Relaxed structures: Cmcm Ta3N5(001) on C2/c Nb2O5(100)

3 cells of Ta3N5(001) on 2 of Nb2O5(100), with [3-10] along [011]; the film is strained by −4.6% and −4.9% in the plane and +4.3% along its normal. The learned potential PET-MAD placed the film on the substrate, for up to three pairs of terminations. DFT then relaxed up to 6 Å on each side of the interface, with the rest of the substrate held and the rest of the film rigid, and the same atoms of each slab alone.

The interface (75 N, 24 Nb, 60 O and 45 Ta atoms), relaxed in r2SCAN+rVV10:
204
Lattice="4.868 5.5447 0 -4.868 5.5447 0 0 0 60.48" pbc="T T F"
O -0.14 2.349 7.586
O 0.142 5.122 7.589
O -0.14 7.894 7.586
O 0.142 10.666 7.589
Nb 1.077 3.539 8.386
O -2.331 4.896 8.369
O 2.537 4.896 8.369
Nb -1.086 6.312 8.387
Nb 3.782 6.312 8.387
O -2.537 7.67 8.371
O 2.331 7.67 8.371
Nb 1.077 9.084 8.386
O -0.515 0.87 10.178
O 0.513 3.641 10.178
O -0.515 6.415 10.178
O 0.513 9.186 10.178
O -2.154 2.777 11.514
O -2.716 5.55 11.514
O 2.152 5.55 11.514
O -2.154 8.322 11.514
Nb 1.184 4.093 11.916
Nb -1.183 6.865 11.915
Nb 3.685 6.865 11.915
Nb 1.184 9.637 11.916
O 0.352 2.2 12.721
O -0.352 4.972 12.721
O 0.352 7.744 12.721
O -0.352 10.517 12.721
O -2.786 3.915 13.813
O 2.082 3.915 13.813
O -2.082 6.687 13.813
O 2.786 6.687 13.813
Nb 1.259 2.033 14.628
Nb -1.259 4.805 14.628
Nb 3.609 4.805 14.628
Nb 1.259 7.578 14.628
O 0.276 0.571 15.011
O -0.276 3.344 15.011
O 0.276 6.116 15.011
O -0.276 8.888 15.011
O 1.948 2.5 16.35
O -1.948 5.272 16.35
O 2.92 5.272 16.35
O 1.948 8.045 16.35
O -0.276 1.657 17.689
O 0.276 4.429 17.689
O -0.276 7.201 17.689
O 0.276 9.974 17.689
Nb 1.259 2.967 18.072
Nb -1.259 5.739 18.072
Nb 3.609 5.739 18.072
Nb 1.259 8.512 18.072
O -2.082 3.858 18.887
O 2.786 3.858 18.887
O -2.786 6.63 18.887
O 2.082 6.63 18.887
O 0.336 2.797 20.009
O -0.34 5.567 19.971
O 4.495 5.573 19.991
O 0.36 8.338 19.959
Nb 1.203 6.435 20.736
Nb -1.187 9.205 20.718
Nb -1.223 3.728 20.793
Nb -3.768 6.503 20.958
O -2.688 5.019 21.219
O 2.132 4.977 21.196
O -2.188 7.781 21.196
O 2.732 7.778 21.2
O 0.507 6.993 22.431
O -0.547 9.726 22.44
O -0.355 4.178 22.512
O 0.516 1.242 22.667
O -2.497 3.235 24.099
Nb 3.522 4.302 24.122
Nb 1.174 7.364 24.136
O -2.202 5.81 24.223
O 2.568 5.925 24.197
O 2.115 3.048 24.254
Nb -0.877 4.393 24.269
Nb -3.63 6.891 24.706
O -0.316 8.231 24.792
O 0.084 10.683 25.116
O 0.223 5.753 25.162
O -0.177 2.941 25.296
N -3.553 6.644 26.608
N 1.185 8.311 27.063
Ta 0.58 10.171 27.106
Ta 0.515 6.436 27.223
Ta 0.535 2.83 27.298
N 1.244 4.608 27.257
N 3.808 4.603 27.846
N -1.219 6.417 27.76
N -1.133 2.698 27.98
N -3.376 4.722 28.985
N 1.535 2.724 29.116
Ta 2.289 4.634 29.063
N 1.453 6.489 29.089
Ta 2.216 8.355 29.074
Ta -2.455 6.476 29.189
N -1.235 2.813 30.6
N 3.659 4.644 30.59
N -1.18 6.45 30.614
N 1.163 4.635 30.967
N -3.708 6.487 31.037
N 1.143 8.351 30.97
Ta 0.563 2.79 31.205
Ta 0.63 6.487 31.239
Ta 0.567 10.199 31.229
Ta -2.053 2.787 32.473
Ta 2.815 4.635 32.473
Ta -2.053 6.484 32.473
N 2.233 2.79 32.653
N -2.635 4.638 32.653
N 2.233 6.486 32.653
N -0.26 2.813 33.113
N -0.26 6.51 33.113
N -0.26 10.206 33.113
Ta 1.17 2.787 34.525
Ta -3.698 4.635 34.525
N 1.917 4.639 34.525
N -2.951 6.488 34.525
Ta 1.17 6.484 34.525
N 1.917 8.336 34.525
N -0.261 2.818 35.934
N -0.261 6.514 35.934
N -0.261 10.211 35.934
N 2.237 2.791 36.392
N -2.631 4.639 36.392
N 2.237 6.487 36.392
Ta -2.054 2.789 36.567
Ta 2.814 4.638 36.567
Ta -2.054 6.486 36.567
Ta 0.584 2.794 37.834
Ta 0.584 6.49 37.834
Ta 0.584 10.187 37.834
N 1.164 4.644 38.01
N -3.703 6.492 38.01
N 1.165 8.341 38.01
N -1.211 2.778 38.468
N 3.658 4.626 38.468
N -1.211 6.474 38.468
N 1.481 2.8 39.88
N -3.387 4.648 39.88
Ta 2.227 4.654 39.877
Ta -2.641 6.502 39.877
N 1.481 6.496 39.88
Ta 2.227 8.351 39.877
N -1.211 2.772 41.288
N 3.657 4.62 41.288
N -1.211 6.468 41.288
N 1.165 4.646 41.749
N -3.703 6.494 41.749
N 1.165 8.342 41.749
Ta 0.585 2.797 41.924
Ta 0.585 6.494 41.924
Ta 0.585 10.19 41.924
Ta -2.053 2.787 43.185
Ta 2.815 4.635 43.185
Ta -2.053 6.484 43.185
N 2.233 2.79 43.365
N -2.635 4.638 43.365
N 2.233 6.486 43.365
N -0.26 2.813 43.825
N -0.26 6.51 43.825
N -0.26 10.206 43.825
Ta 1.17 2.787 45.237
Ta -3.698 4.635 45.237
N 1.917 4.639 45.237
N -2.951 6.488 45.237
Ta 1.17 6.484 45.237
N 1.917 8.336 45.237
N -0.261 2.818 46.646
N -0.261 6.514 46.646
N -0.261 10.211 46.646
N 2.237 2.791 47.105
N -2.631 4.639 47.105
N 2.237 6.487 47.105
Ta -2.054 2.789 47.279
Ta 2.814 4.638 47.279
Ta -2.054 6.486 47.279
Ta 0.61 2.796 48.537
Ta 0.61 6.492 48.537
Ta 0.61 10.188 48.537
N 1.171 4.644 48.735
N -3.696 6.492 48.735
N 1.172 8.341 48.735
N -1.202 2.792 49.161
N 3.667 4.641 49.161
N -1.202 6.489 49.161
N 1.532 2.795 50.686
N -3.336 4.643 50.686
Ta 2.387 4.641 50.677
Ta -2.481 6.49 50.677
N 1.532 6.492 50.686
Ta 2.387 8.338 50.677
N -1.161 2.8 51.962
N 3.707 4.649 51.962
N -1.161 6.497 51.962
Ta 0.618 2.793 52.462
Ta 0.618 6.49 52.462
Ta 0.618 10.186 52.462
N 1.082 4.641 52.933
N -3.786 6.489 52.933
N 1.082 8.337 52.933

The strained slab of Cmcm Ta3N5(001) alone (75 N and 45 Ta atoms), relaxed in r2SCAN+rVV10:
120
Lattice="4.868 5.5447 0 -4.868 5.5447 0 0 0 40.32" pbc="T T F"
N 1.106 4.631 7.111
N -3.762 6.48 7.111
N 1.106 8.328 7.111
Ta 0.656 2.784 7.569
Ta 0.656 6.48 7.569
Ta 0.656 10.176 7.569
N -1.139 2.784 8.048
N 3.729 4.633 8.048
N -1.139 6.481 8.048
N 1.56 2.783 9.334
N -3.308 4.631 9.334
N 1.56 6.479 9.334
Ta -2.438 2.782 9.352
Ta 2.43 4.631 9.352
Ta -2.438 6.479 9.352
N -1.19 2.775 10.883
N 3.678 4.623 10.883
N -1.19 6.472 10.883
N 1.166 4.632 11.278
N -3.702 6.481 11.278
N 1.166 8.329 11.278
Ta 0.612 2.785 11.512
Ta 0.612 6.481 11.512
Ta 0.612 10.178 11.512
Ta -2.045 2.778 12.754
Ta 2.823 4.626 12.754
Ta -2.045 6.474 12.754
N 2.242 2.78 12.934
N -2.626 4.629 12.934
N 2.242 6.477 12.934
N -0.252 2.804 13.394
N -0.252 6.5 13.394
N -0.252 10.197 13.394
Ta 1.179 2.778 14.806
Ta -3.689 4.626 14.806
N 1.925 4.63 14.806
N -2.943 6.478 14.806
Ta 1.179 6.474 14.806
N 1.925 8.327 14.806
N -0.253 2.808 16.215
N -0.253 6.505 16.215
N -0.252 10.201 16.215
N 2.245 2.782 16.673
N -2.623 4.63 16.673
N 2.245 6.478 16.673
Ta -2.046 2.78 16.848
Ta 2.822 4.628 16.848
Ta -2.046 6.476 16.848
Ta 0.593 2.784 18.115
Ta 0.593 6.481 18.115
Ta 0.593 10.177 18.115
N 1.173 4.635 18.29
N -3.695 6.483 18.29
N 1.173 8.331 18.29
N -1.202 2.768 18.749
N 3.666 4.617 18.749
N -1.202 6.465 18.749
N 1.489 2.791 20.161
N -3.379 4.639 20.161
Ta 2.235 4.645 20.157
Ta -2.633 6.493 20.157
N 1.489 6.487 20.161
Ta 2.235 8.341 20.157
N -1.202 2.763 21.569
N 3.666 4.611 21.569
N -1.202 6.459 21.569
N 1.174 4.636 22.03
N -3.694 6.484 22.03
N 1.174 8.333 22.03
Ta 0.593 2.788 22.204
Ta 0.593 6.484 22.204
Ta 0.593 10.181 22.204
Ta -2.045 2.778 23.466
Ta 2.823 4.626 23.466
Ta -2.045 6.474 23.466
N 2.242 2.78 23.646
N -2.626 4.629 23.646
N 2.242 6.477 23.646
N -0.252 2.804 24.106
N -0.252 6.5 24.106
N -0.252 10.197 24.106
Ta 1.179 2.778 25.518
Ta -3.689 4.626 25.518
N 1.925 4.63 25.518
N -2.943 6.478 25.518
Ta 1.179 6.474 25.518
N 1.925 8.327 25.518
N -0.253 2.808 26.927
N -0.253 6.505 26.927
N -0.252 10.201 26.927
N 2.245 2.782 27.385
N -2.623 4.63 27.385
N 2.245 6.478 27.385
Ta -2.046 2.78 27.56
Ta 2.822 4.628 27.56
Ta -2.046 6.476 27.56
Ta 0.619 2.786 28.817
Ta 0.619 6.483 28.817
Ta 0.619 10.179 28.817
N 1.18 4.635 29.016
N -3.688 6.483 29.016
N 1.18 8.331 29.016
N -1.193 2.783 29.441
N 3.675 4.631 29.441
N -1.193 6.479 29.441
N 1.54 2.786 30.967
N -3.328 4.634 30.967
Ta 2.395 4.632 30.958
Ta -2.473 6.48 30.958
N 1.54 6.482 30.967
Ta 2.395 8.329 30.958
N -1.153 2.791 32.243
N 3.715 4.639 32.243
N -1.153 6.488 32.243
Ta 0.627 2.784 32.742
Ta 0.627 6.481 32.742
Ta 0.627 10.177 32.742
N 1.09 4.631 33.214
N -3.778 6.48 33.214
N 1.09 8.328 33.214
